Relaxed crystal structures

Cs2RbBiF6 (Fm-3m), relaxed in r2SCAN:
{"group": "Fm-3m", "cell": {"a": 9.813}, "sites": [["Cs", "8c", 0.25, 0.25, 0.25], ["Rb", "4a", 0, 0, 0], ["Bi", "4b", 0.5, 0.5, 0.5], ["F", "24e", 0.2704, 0, 0]]}

Cs2ThF6 (Fm-3m), relaxed in r2SCAN:
{"group": "Fm-3m", "cell": {"a": 9.547}, "sites": [["Cs", "8c", 0.25, 0.25, 0.25], ["Th", "4a", 0, 0, 0], ["F", "24e", 0.2325, 0, 0]]}

Cs2PoF6 (Fm-3m), relaxed in r2SCAN:
{"group": "Fm-3m", "cell": {"a": 9.383}, "sites": [["Cs", "8c", 0.25, 0.25, 0.25], ["Po", "4a", 0, 0, 0], ["F", "24e", 0.228, 0, 0]]}

Cs3YF6 (R-3), relaxed in r2SCAN:
{"group": "R-3", "cell": {"a": 7.1, "c": 16.414}, "sites": [["Cs", "3a", 0, 0, 0], ["Cs", "6c", 0, 0, 0.2589], ["Y", "3b", 0, 0, 0.5], ["F", "18f", 0.0478, 0.2696, 0.5774]]}

Cs3YF6 (P-1), relaxed in r2SCAN:
{"group": "P-1", "cell": {"a": 6.804, "b": 6.853, "c": 7.022, "alpha": 90.05, "beta": 118.47, "gamma": 119.66}, "sites": [["Cs", "1a", 0, 0, 0], ["Cs", "2i", 0.4954, 0.2523, 0.7326], ["Y", "1g", 0, 0.5, 0.5], ["F", "2i", 0.0246, 0.7918, 0.3658], ["F", "2i", 0.0752, 0.6813, 0.8063], ["F", "2i", 0.4317, 0.6648, 0.6586]]}

Cs2RbBiF6 (Fm-3m), relaxed in PBE0:
{"group": "Fm-3m", "cell": {"a": 9.895}, "sites": [["Cs", "8c", 0.25, 0.25, 0.25], ["Rb", "4a", 0, 0, 0], ["Bi", "4b", 0.5, 0.5, 0.5], ["F", "24e", 0.2722, 0, 0]]}

Cs2AsF5 (I4mm), relaxed in r2SCAN:
{"group": "I4mm", "cell": {"a": 6.607, "c": 8.313}, "sites": [["Cs", "4b", 0, 0.5, 0.27], ["As", "2a", 0, 0, -0.0008], ["F", "2a", 0, 0, 0.2128], ["F", "8c", 0.2081, 0.2081, 0.0265]]}

Cs2BiF5 (I4mm), relaxed in r2SCAN:
{"group": "I4mm", "cell": {"a": 6.913, "c": 8.139}, "sites": [["Cs", "4b", 0, 0.5, 0.28], ["Bi", "2a", 0, 0, 0.005], ["F", "2a", 0, 0, 0.2546], ["F", "8c", 0.222, 0.222, 0.0438]]}

Cs2BaPbF6 (R3), relaxed in r2SCAN:
{"group": "R3", "cell": {"a": 6.988, "c": 16.621}, "sites": [["Pb", "3a", 0, 0, 0.013], ["Ba", "3a", 0, 0, 0.5143], ["Cs", "3a", 0, 0, 0.27], ["Cs", "3a", 0, 0, 0.7698], ["F", "9b", 0.2486, 0.3486, 0.0848], ["F", "9b", 0.7802, 0.6959, 0.9231]]}

Cs2BaSnF6 (R3), relaxed in r2SCAN:
{"group": "R3", "cell": {"a": 6.982, "c": 15.948}, "sites": [["Sn", "3a", 0, 0, 0], ["Ba", "3a", 0, 0, 0.5017], ["Cs", "3a", 0, 0, 0.2503], ["Cs", "3a", 0, 0, 0.7494], ["F", "9b", 0.2743, 0.3774, 0.0628], ["F", "9b", 0.8129, 0.7217, 0.9123]]}

Cs2RbBiF6 (R3), relaxed in r2SCAN:
{"group": "R3", "cell": {"a": 6.985, "c": 17.375}, "sites": [["Bi", "3a", 0, 0, 0], ["Cs", "3a", 0, 0, 0.5102], ["Rb", "3a", 0, 0, 0.2846], ["Cs", "3a", 0, 0, 0.7677], ["F", "9b", 0.2586, 0.3289, 0.0579], ["F", "9b", 0.7666, 0.7487, 0.9176]]}

CsRb2BiF6 (R3), relaxed in PBEsol:
{"group": "R3", "cell": {"a": 6.863, "c": 17.197}, "sites": [["Bi", "3a", 0, 0, 0], ["Cs", "3a", 0, 0, 0.5101], ["Rb", "3a", 0, 0, 0.2879], ["Rb", "3a", 0, 0, 0.7786], ["F", "9b", 0.2803, 0.3227, 0.0587], ["F", "9b", 0.7596, 0.7515, 0.9148]]}

Cs2RbBiF6 (R3), relaxed in PBEsol:
{"group": "R3", "cell": {"a": 6.906, "c": 17.65}, "sites": [["Bi", "3a", 0, 0, 0], ["Cs", "3a", 0, 0, 0.5103], ["Rb", "3a", 0, 0, 0.2902], ["Cs", "3a", 0, 0, 0.7743], ["F", "9b", 0.2571, 0.3236, 0.0608], ["F", "9b", 0.7607, 0.7433, 0.9188]]}

CsRb2BiF6 (R3), relaxed in r2SCAN:
{"group": "R3", "cell": {"a": 6.948, "c": 16.739}, "sites": [["Bi", "3a", 0, 0, 0], ["Cs", "3a", 0, 0, 0.5101], ["Rb", "3a", 0, 0, 0.28], ["Rb", "3a", 0, 0, 0.7715], ["F", "9b", 0.2862, 0.3293, 0.0539], ["F", "9b", 0.7662, 0.7588, 0.9128]]}

CsRb2BiF6 (P21), relaxed in r2SCAN:
{"group": "P2_1", "cell": {"a": 6.716, "b": 6.969, "c": 11.652, "beta": 124.63}, "sites": [["Rb", "2a", 0.004, 0, 0.7577], ["Bi", "2a", 0.5029, 0.0024, 0.2412], ["Cs", "2a", 0.2453, 0.0452, 0.5035], ["Rb", "2a", 0.7816, 0.9499, 0.0097], ["F", "2a", 0.1912, 0.1944, 0.1921], ["F", "2a", 0.8215, 0.8335, 0.277], ["F", "2a", 0.2568, 0.7339, 0.1781], ["F", "2a", 0.7365, 0.2625, 0.3021], ["F", "2a", 0.3965, 0.0654, 0.025], ["F", "2a", 0.6525, 0.9749, 0.4737]]}

CsRb2BiF6 (R3), relaxed in r2SCAN:
{"group": "R3", "cell": {"a": 6.863, "c": 16.819}, "sites": [["Bi", "3a", 0, 0, 0], ["Rb", "3a", 0, 0, 0.5059], ["Rb", "3a", 0, 0, 0.2771], ["Cs", "3a", 0, 0, 0.7608], ["F", "9b", 0.2436, 0.3339, 0.0625], ["F", "9b", 0.7732, 0.7284, 0.9164]]}
